Relaxed structures from a DFT study of an O vacancy holding one H in amorphous In-Ga-Zn oxide (In:Ga:Zn = 2:1:2)

They can include metastable forms and reference structures, such as a clean host or a free molecule. Learned potentials proposed many of the starting structures, and made any amorphous part.

A periodic cell (Ga14HIn28O90Zn28, charge +1), relaxed in r2SCAN:
161
Lattice="12.7405 0 0 0 12.7405 0 0 0 12.7405" pbc="T T T"
O 6.112 7.293 0.182
Ga 8.055 11.781 0.167
Ga 3.209 1.449 0.319
O 2.179 12.605 0.353
O 1.289 9.606 0.55
In 1.657 4.83 0.669
O 11.786 11.91 0.651
O 12.609 3.675 0.797
In 11.064 5.348 0.766
Zn 4.323 7.739 0.994
Ga 8.311 2.492 1.079
O 3.025 3.223 1.051
O 0.349 6.493 1.085
O 9.562 7.186 1.09
O 7.777 0.582 1.165
O 10.132 1.891 1.224
In 7.756 6.108 1.192
O 3.429 6.019 1.408
In 4.81 4.306 1.453
O 9.006 4.341 1.588
O 9.057 11.028 1.665
O 6.464 2.765 1.797
In 5.813 0.682 1.866
In 0.151 10.623 2.001
O 3.74 1.039 2.215
In 10.324 0.147 2.262
In 9.379 8.854 2.363
H 8.45 11.312 2.38
O 6.357 5.408 2.504
O 11.585 8.948 2.458
O 4.563 8.591 2.713
O 11.326 5.156 2.847
In 12.586 3.428 2.905
Zn 12.664 7.15 2.864
O 5.361 11.655 2.941
Zn 3.341 12.049 2.98
O 1.686 4.414 3.119
O 0.913 1.66 3.17
In 6.456 9.341 3.229
O 1.889 10.791 3.272
In 2.791 2.515 3.431
Ga 6.63 3.782 3.449
Ga 9.754 4.089 3.376
O 11.672 11.753 3.371
In 2.947 6.026 3.461
Zn 2.949 9.143 3.53
O 4.592 3.639 3.595
O 8.275 2.946 3.749
O 1.709 7.656 3.655
O 8.958 0.006 3.905
O 10.964 2.672 3.988
Zn 12.735 0.371 4.13
O 9.579 9.135 4.483
Zn 11.53 9.211 4.507
O 9.456 5.425 4.71
O 12.151 7.269 4.747
Zn 8.99 11.027 4.74
O 7.026 10.639 4.879
O 3.394 12.472 4.939
O 6.633 7.934 5.021
O 6.08 1.381 5.096
In 5.454 12.089 5.15
In 8.214 1.399 5.257
O 6.535 4.319 5.254
O 3.756 6.007 5.288
Ga 11.044 6.035 5.473
Zn 1.101 7.96 5.622
O 2.943 9.247 5.643
In 1.941 11.11 5.573
O 2.827 2.556 5.651
O 0.149 9.832 5.701
In 4.878 2.981 5.755
Zn 11.178 2.829 5.885
In 5.746 6.197 5.883
O 0.393 12.634 5.895
Zn 8.336 4.513 6.041
In 8.543 7.909 5.957
O 11.908 4.66 6.276
Zn 6.156 9.368 6.432
O 9.966 11.351 6.407
O 9.266 2.817 6.485
O 10.29 7.175 6.733
Zn 2.857 5.301 6.814
In 1.692 1.286 6.888
O 5.232 10.928 6.913
O 7.67 6.146 6.976
O 7.607 0.115 7.089
In 11.902 11.139 7.089
O 12.48 2.314 7.222
O 4.72 4.523 7.255
O 1.951 7.178 7.315
O 5.042 7.696 7.322
Ga 3.292 8.455 7.265
O 7.929 9.403 7.391
Ga 8.476 11.226 7.452
O 2.192 11.867 7.61
Ga 0.011 4.196 7.858
O 6.892 2.773 8.07
O 4.653 0.729 8.247
O 1.799 4.524 8.157
Ga 6.46 0.961 8.312
Zn 8.85 2.853 8.401
O 12.028 9.48 8.44
In 11.159 7.682 8.488
In 4.03 11.379 8.493
Ga 5.71 4.054 8.712
Zn 8.276 6.107 8.819
O 3.383 9.393 8.835
O 12.085 12.262 8.801
O 12.292 6.015 8.909
O 1.709 1.456 9
Ga 5.303 7.261 9.094
In 11.726 1.489 9.161
O 8.762 11.122 9.247
Zn 1.255 12.277 9.293
O 9.655 1.409 9.379
O 9.161 4.477 9.449
O 6.342 5.685 9.457
In 1.646 6.244 9.46
O 9.322 7.617 9.533
Zn 8.115 9.271 9.529
O 12.267 3.501 9.557
Zn 3.573 1.502 9.687
O 3.753 6.686 9.918
O 4.855 3.089 9.99
O 6.288 8.536 9.954
Ga 8.745 0.004 10.102
O 6.932 0.486 10.073
Zn 0.097 9.744 10.105
Zn 11.394 5.03 10.396
Zn 3.199 8.485 10.548
Zn 1.094 2.82 10.619
O 1.252 8.059 10.603
O 3.905 11.793 10.57
O 1.039 11.222 10.874
Zn 3.573 4.092 11.143
O 1.79 4.847 11.228
O 12.43 1.442 11.271
Ga 8.812 4.192 11.25
Zn 5.54 12.472 11.273
O 2.767 2.169 11.364
Zn 6.198 5.956 11.447
O 11.368 9.256 11.546
Zn 5.972 2.631 11.628
O 11.373 6.544 11.721
In 9.644 7.754 11.669
O 8.358 9.363 11.733
O 8.175 5.856 11.815
O 9.388 12.234 11.751
O 10.519 4.016 11.874
O 7.85 2.837 11.993
In 6.264 9.18 11.96
Zn 10.799 10.971 12.008
In 2.709 10.815 12.145
O 5.223 4.466 12.175
O 4.05 9.12 12.199
Zn 0.426 12.696 12.212
In 0.179 8.025 12.429
O 6.383 11.2 12.514
O 5.064 1.155 12.576
Zn 11.379 2.378 12.566

A periodic cell (Ga14HIn28O90Zn28, charge +1), relaxed in HSE06:
161
Lattice="12.7405 0 0 0 12.7405 0 0 0 12.7405" pbc="T T T"
O 6.121 7.306 0.18
Ga 8.022 11.816 0.197
Ga 3.189 1.466 0.307
O 2.183 12.604 0.332
O 1.271 9.617 0.531
O 11.776 11.882 0.638
In 1.655 4.853 0.665
O 12.616 3.689 0.808
In 11.074 5.353 0.766
O 3.042 3.283 0.967
Zn 4.331 7.757 0.997
Ga 8.314 2.494 1.084
O 0.363 6.51 1.074
O 9.561 7.179 1.088
O 7.747 0.603 1.187
O 10.122 1.86 1.23
In 7.765 6.104 1.185
O 3.434 6.038 1.433
In 4.804 4.33 1.461
O 9.002 4.333 1.598
O 9.012 11.022 1.684
O 6.465 2.791 1.796
In 5.772 0.754 1.861
In 0.145 10.624 1.992
O 3.677 1.112 2.191
In 10.289 0.127 2.274
In 9.392 8.829 2.375
H 8.392 11.279 2.39
O 6.366 5.418 2.492
O 11.578 8.958 2.472
O 4.593 8.619 2.713
O 11.328 5.168 2.828
In 12.59 3.451 2.906
Zn 12.677 7.172 2.858
O 5.317 11.789 2.926
Zn 3.307 12.102 2.958
O 1.701 4.414 3.116
O 0.906 1.701 3.213
In 6.531 9.149 3.251
O 1.885 10.795 3.25
O 11.679 11.78 3.337
Ga 6.633 3.802 3.445
Ga 9.759 4.094 3.377
In 2.779 2.532 3.469
In 2.94 6.03 3.471
Zn 2.965 9.159 3.531
O 4.601 3.62 3.59
O 1.727 7.663 3.651
O 8.268 2.962 3.771
O 8.966 0.009 3.942
O 10.975 2.712 3.994
Zn 12.729 0.38 4.13
O 9.567 9.116 4.491
Zn 11.518 9.191 4.528
O 9.481 5.42 4.715
O 12.168 7.262 4.748
O 6.98 10.595 4.797
Zn 8.945 11.011 4.754
O 3.368 12.476 4.925
O 6.657 7.89 5.05
In 5.428 12.08 5.09
O 6.08 1.367 5.16
In 8.201 1.403 5.263
O 6.527 4.325 5.252
O 3.779 5.979 5.275
Ga 11.056 6.04 5.48
Zn 1.113 7.977 5.617
O 2.934 9.258 5.643
In 1.938 11.116 5.562
O 2.842 2.542 5.664
In 4.884 2.98 5.75
O 0.147 9.844 5.7
Zn 11.162 2.852 5.899
In 5.751 6.18 5.912
O 0.395 12.632 5.891
Zn 8.338 4.508 6.021
In 8.553 7.906 5.993
O 11.903 4.672 6.304
Zn 6.166 9.391 6.417
O 9.975 11.308 6.403
O 9.253 2.808 6.492
O 10.312 7.194 6.728
Zn 2.872 5.32 6.828
In 1.68 1.28 6.878
O 5.22 10.948 6.868
O 7.687 6.137 6.983
O 7.645 0.106 7.11
In 11.906 11.134 7.087
O 12.48 2.317 7.224
O 4.731 4.505 7.257
O 1.967 7.182 7.302
O 5.044 7.694 7.312
Ga 3.298 8.46 7.258
O 7.926 9.415 7.382
Ga 8.511 11.226 7.476
O 2.204 11.871 7.592
Ga 0.021 4.188 7.865
O 6.892 2.762 8.099
O 1.796 4.543 8.164
O 4.673 0.717 8.258
Ga 6.473 0.944 8.309
Zn 8.847 2.829 8.416
O 12.016 9.477 8.44
In 11.168 7.676 8.489
In 4.038 11.386 8.465
Ga 5.707 4.043 8.723
Zn 8.278 6.082 8.832
O 3.406 9.405 8.813
O 12.101 12.276 8.771
O 12.301 6.026 8.929
O 1.718 1.458 8.975
Ga 5.302 7.263 9.083
In 11.727 1.485 9.163
O 8.794 11.106 9.261
Zn 1.265 12.278 9.274
O 9.666 1.383 9.386
O 9.156 4.456 9.468
O 6.332 5.684 9.453
In 1.651 6.238 9.475
O 9.339 7.596 9.528
Zn 8.127 9.256 9.545
O 12.262 3.494 9.552
Zn 3.576 1.523 9.66
O 3.747 6.704 9.893
O 4.854 3.095 10.006
O 6.283 8.528 9.95
O 6.939 0.456 10.066
Zn 0.09 9.738 10.105
Ga 8.744 12.728 10.113
Zn 11.401 5.024 10.403
Zn 3.204 8.497 10.528
O 3.91 11.766 10.549
Zn 1.088 2.81 10.613
O 1.256 8.055 10.6
O 1.046 11.219 10.854
Zn 3.568 4.062 11.198
O 1.793 4.857 11.235
O 12.422 1.439 11.272
O 2.755 2.154 11.345
Ga 8.819 4.184 11.266
Zn 5.529 12.461 11.271
Zn 6.201 5.962 11.446
O 11.367 9.238 11.546
Zn 5.971 2.643 11.648
O 11.375 6.537 11.735
In 9.652 7.732 11.665
O 8.356 9.31 11.705
O 8.176 5.844 11.823
O 9.354 12.209 11.768
O 10.523 4.019 11.892
In 6.267 9.174 11.945
O 7.856 2.834 12.002
Zn 10.763 10.94 12.025
In 2.705 10.822 12.128
O 5.237 4.478 12.191
O 4.044 9.133 12.189
Zn 0.413 12.672 12.2
In 0.187 8.029 12.416
O 6.393 11.181 12.49
O 5.05 1.157 12.57
Zn 11.383 2.379 12.584

A periodic cell (Ga14HIn28O90Zn28, charge +1), relaxed in r2SCAN:
161
Lattice="12.7405 0 0 0 12.7405 0 0 0 12.7405" pbc="T T T"
O 6.185 7.337 0.199
Ga 8.033 11.651 0.223
Ga 3.23 1.426 0.289
O 2.24 12.543 0.339
O 11.91 11.957 0.48
In 11.125 5.232 0.746
O 1.413 9.56 0.714
O 3.164 3.32 0.778
O 12.667 3.617 0.83
In 1.702 4.856 0.773
Zn 4.352 7.74 0.888
Ga 8.349 2.467 1.068
O 0.363 6.499 1.074
O 9.444 7.341 1.137
In 7.784 6.082 1.229
O 7.83 0.479 1.259
O 10.116 1.841 1.313
O 3.478 6.068 1.405
O 9.242 10.865 1.421
In 4.852 4.333 1.504
O 9.077 4.352 1.597
O 6.563 2.744 1.771
In 5.817 0.724 1.889
In 0.089 10.886 1.96
O 4.316 9.237 2.125
O 3.671 1.153 2.164
In 9.752 9.045 2.188
In 9.847 0.06 2.358
O 6.416 5.365 2.547
O 11.814 9.039 2.473
Zn 2.423 9.179 2.469
O 11.375 5.144 2.839
Zn 12.673 7.128 2.838
In 12.66 3.444 2.95
Zn 3.299 12.171 2.976
O 1.819 4.444 3.053
O 5.27 11.909 3.119
O 1.81 10.941 3.2
O 0.934 1.689 3.323
O 11.475 11.884 3.29
Ga 9.792 4.048 3.389
Ga 6.68 3.726 3.48
In 3.063 6.149 3.523
In 2.824 2.499 3.571
O 4.72 3.458 3.556
O 1.723 7.74 3.579
O 8.32 2.888 3.777
H 4.534 7.328 3.755
O 11.024 2.677 4.034
In 5.282 9.111 3.954
Zn 12.487 0.485 4.143
O 8.66 12.686 4.081
O 9.466 9.151 4.26
Zn 11.45 9.263 4.549
O 9.477 5.387 4.704
O 12.087 7.298 4.663
Zn 8.604 10.896 4.678
O 6.715 7.698 4.791
O 6.637 10.413 4.957
O 3.282 12.635 4.993
O 6.587 4.284 5.287
O 3.829 5.483 5.291
In 5.346 12.19 5.261
In 8.178 1.453 5.405
In 1.972 11.056 5.415
O 6.051 1.43 5.456
Ga 11.026 6.059 5.457
Zn 1.035 7.92 5.485
O 3.599 9.553 5.501
O 0.235 9.783 5.635
O 2.808 2.63 5.723
In 4.84 3.119 5.833
In 5.76 6.159 5.847
O 0.348 12.581 5.819
Zn 11.184 2.888 5.929
In 8.476 7.924 5.862
Zn 8.363 4.546 6.091
O 10.025 11.125 6.234
O 11.927 4.734 6.306
O 9.297 2.879 6.555
O 10.294 7.319 6.616
In 1.719 1.187 6.793
Zn 6.159 9.563 6.811
Zn 2.885 5.337 6.903
O 2.093 7.276 6.938
O 7.695 6.177 6.99
In 11.954 11.13 7.04
Ga 3.395 8.55 7.059
O 7.844 0.168 7.173
O 12.524 2.343 7.2
O 5.16 7.775 7.233
O 5.546 11.304 7.218
O 4.799 4.587 7.403
O 8.015 9.422 7.354
Ga 8.671 11.242 7.446
O 2.167 11.782 7.51
Ga 0.051 4.2 7.86
O 4.609 0.855 8.237
Ga 6.448 0.892 8.245
O 6.939 2.741 8.211
O 1.802 4.623 8.229
In 11.15 7.691 8.422
O 12.053 9.477 8.411
Zn 8.881 2.824 8.479
In 3.988 11.479 8.508
O 3.411 9.445 8.65
Ga 5.751 4.019 8.829
Zn 8.287 6.105 8.829
O 12.091 12.238 8.773
O 1.677 1.38 8.914
O 12.293 6.058 8.936
Ga 5.317 7.232 9.025
In 11.812 1.488 9.148
O 8.946 11.096 9.229
Zn 1.263 12.211 9.231
O 9.735 1.404 9.427
O 9.232 4.505 9.492
O 6.376 5.704 9.51
O 9.357 7.604 9.52
Zn 8.172 9.286 9.52
Zn 3.514 1.613 9.623
O 12.301 3.526 9.556
In 1.611 6.168 9.664
O 3.702 6.737 9.742
O 6.294 8.549 9.841
O 6.947 0.38 9.995
O 4.844 3.099 10.104
Zn 12.736 9.771 10.127
Ga 8.774 12.729 10.085
Zn 11.304 5.021 10.346
Zn 3.157 8.552 10.332
O 1.231 8.061 10.628
O 3.975 11.729 10.583
Zn 1.04 2.889 10.751
O 1.137 11.137 10.828
O 12.448 1.454 11.27
O 2.692 2.058 11.33
Ga 8.859 4.156 11.285
O 1.811 4.815 11.323
Zn 5.594 12.474 11.255
Zn 3.596 3.978 11.392
Zn 6.276 5.988 11.472
O 8.326 9.329 11.63
O 11.365 9.261 11.641
Zn 6.008 2.642 11.685
In 9.629 7.73 11.669
O 11.334 6.503 11.773
O 9.297 12.235 11.762
O 10.569 3.914 11.881
O 8.252 5.829 11.867
In 6.222 9.186 11.855
O 7.902 2.779 11.984
O 4.035 9.035 12.006
In 2.807 10.774 12.141
Zn 10.675 10.967 12.146
Zn 0.543 12.679 12.069
O 5.357 4.502 12.239
In 0.191 8.058 12.465
O 6.344 11.16 12.53
O 5.102 1.136 12.584
Zn 11.377 2.241 12.647

A periodic cell (Ga14HIn28O90Zn28, charge +1), relaxed in HSE06:
161
Lattice="12.7405 0 0 0 12.7405 0 0 0 12.7405" pbc="T T T"
O 6.188 7.343 0.189
Ga 8.031 11.661 0.242
Ga 3.232 1.428 0.277
O 2.263 12.538 0.314
O 11.938 11.913 0.454
In 11.149 5.213 0.729
O 1.406 9.556 0.71
O 3.172 3.335 0.762
O 12.679 3.617 0.833
In 1.713 4.864 0.781
Zn 4.37 7.747 0.899
Ga 8.35 2.468 1.073
O 0.383 6.502 1.054
O 9.397 7.388 1.141
In 7.794 6.087 1.224
O 7.818 0.482 1.27
O 10.104 1.822 1.317
O 3.488 6.066 1.418
O 9.229 10.871 1.445
In 4.854 4.344 1.497
O 9.084 4.356 1.599
O 6.57 2.747 1.778
In 5.804 0.753 1.881
In 0.075 10.862 1.955
O 3.649 1.173 2.152
In 9.739 9.056 2.207
O 4.309 9.222 2.16
In 9.825 0.064 2.378
O 6.428 5.364 2.52
O 11.794 9.032 2.486
Zn 2.408 9.184 2.471
O 11.387 5.174 2.804
Zn 12.661 7.098 2.837
In 12.66 3.463 2.946
O 1.82 4.451 3.047
Zn 3.296 12.182 2.974
O 5.274 11.964 3.109
O 1.79 10.948 3.193
O 11.482 11.914 3.248
O 0.93 1.723 3.336
Ga 9.795 4.075 3.385
O 4.716 3.468 3.536
Ga 6.68 3.741 3.471
In 3.072 6.149 3.526
In 2.819 2.517 3.554
O 1.723 7.717 3.566
O 8.317 2.918 3.799
H 4.567 7.291 3.753
O 11.03 2.747 4.035
In 5.264 9.088 3.976
Zn 12.538 0.454 4.123
O 8.676 12.698 4.109
O 9.454 9.148 4.27
Zn 11.447 9.22 4.56
O 9.496 5.402 4.705
O 12.1 7.279 4.677
Zn 8.587 10.896 4.685
O 6.705 7.711 4.835
O 6.613 10.419 4.925
O 3.285 12.596 4.981
In 5.342 12.202 5.247
O 6.57 4.301 5.273
O 3.832 5.478 5.29
In 8.155 1.462 5.409
In 1.977 11.043 5.415
O 6.041 1.443 5.453
Ga 11.027 6.069 5.488
Zn 1.053 7.928 5.468
O 3.579 9.521 5.493
O 0.233 9.786 5.635
O 2.825 2.586 5.7
In 4.83 3.134 5.807
O 0.363 12.569 5.817
Zn 11.166 2.908 5.938
In 5.757 6.16 5.856
In 8.473 7.926 5.882
Zn 8.357 4.545 6.06
O 10.022 11.13 6.249
O 11.896 4.745 6.358
O 9.278 2.873 6.555
O 10.298 7.346 6.621
In 1.714 1.176 6.783
Zn 6.158 9.565 6.786
Zn 2.897 5.374 6.921
O 2.099 7.285 6.929
O 7.705 6.172 6.987
In 11.948 11.123 7.032
Ga 3.397 8.55 7.071
O 7.824 0.166 7.174
O 12.524 2.342 7.195
O 5.153 7.764 7.239
O 5.51 11.29 7.177
O 8.007 9.436 7.343
O 4.8 4.569 7.393
Ga 8.669 11.253 7.453
O 2.19 11.776 7.496
Ga 0.064 4.178 7.866
O 6.944 2.745 8.239
O 1.794 4.647 8.232
O 4.63 0.836 8.265
Ga 6.458 0.904 8.27
In 11.15 7.695 8.431
O 12.04 9.479 8.413
Zn 8.888 2.816 8.488
In 4 11.477 8.504
O 3.423 9.446 8.653
O 12.103 12.251 8.739
Ga 5.745 4.019 8.826
Zn 8.285 6.095 8.833
O 1.687 1.372 8.886
O 12.29 6.081 8.97
Ga 5.311 7.231 9.027
In 11.825 1.484 9.148
O 8.935 11.1 9.23
Zn 1.267 12.201 9.201
O 9.752 1.387 9.421
O 9.232 4.498 9.511
O 6.367 5.702 9.506
O 9.364 7.594 9.522
Zn 8.176 9.279 9.523
Zn 3.506 1.631 9.607
O 12.302 3.52 9.555
In 1.6 6.16 9.684
O 3.69 6.735 9.727
O 6.288 8.539 9.849
O 6.961 0.384 10.009
O 4.84 3.108 10.102
Zn 0.01 9.748 10.126
Ga 8.781 12.725 10.094
Zn 11.283 5.018 10.332
Zn 3.163 8.544 10.334
O 1.235 8.05 10.64
O 3.988 11.709 10.573
Zn 1.023 2.901 10.789
O 1.153 11.129 10.803
O 12.449 1.446 11.27
O 2.685 2.062 11.326
Ga 8.864 4.157 11.303
O 1.809 4.818 11.335
Zn 5.597 12.46 11.26
Zn 3.594 3.969 11.402
Zn 6.279 5.984 11.474
O 11.373 9.242 11.64
O 8.328 9.306 11.615
Zn 6.009 2.645 11.684
In 9.629 7.727 11.675
O 11.311 6.495 11.795
O 9.291 12.216 11.767
O 10.574 3.903 11.884
O 8.252 5.824 11.877
In 6.231 9.18 11.851
O 7.904 2.786 11.996
O 4.037 9.049 12.01
In 2.808 10.775 12.122
Zn 10.672 10.951 12.145
Zn 0.555 12.661 12.056
O 5.362 4.5 12.242
In 0.195 8.058 12.466
O 6.364 11.142 12.519
O 5.102 1.137 12.582
Zn 11.371 2.229 12.652
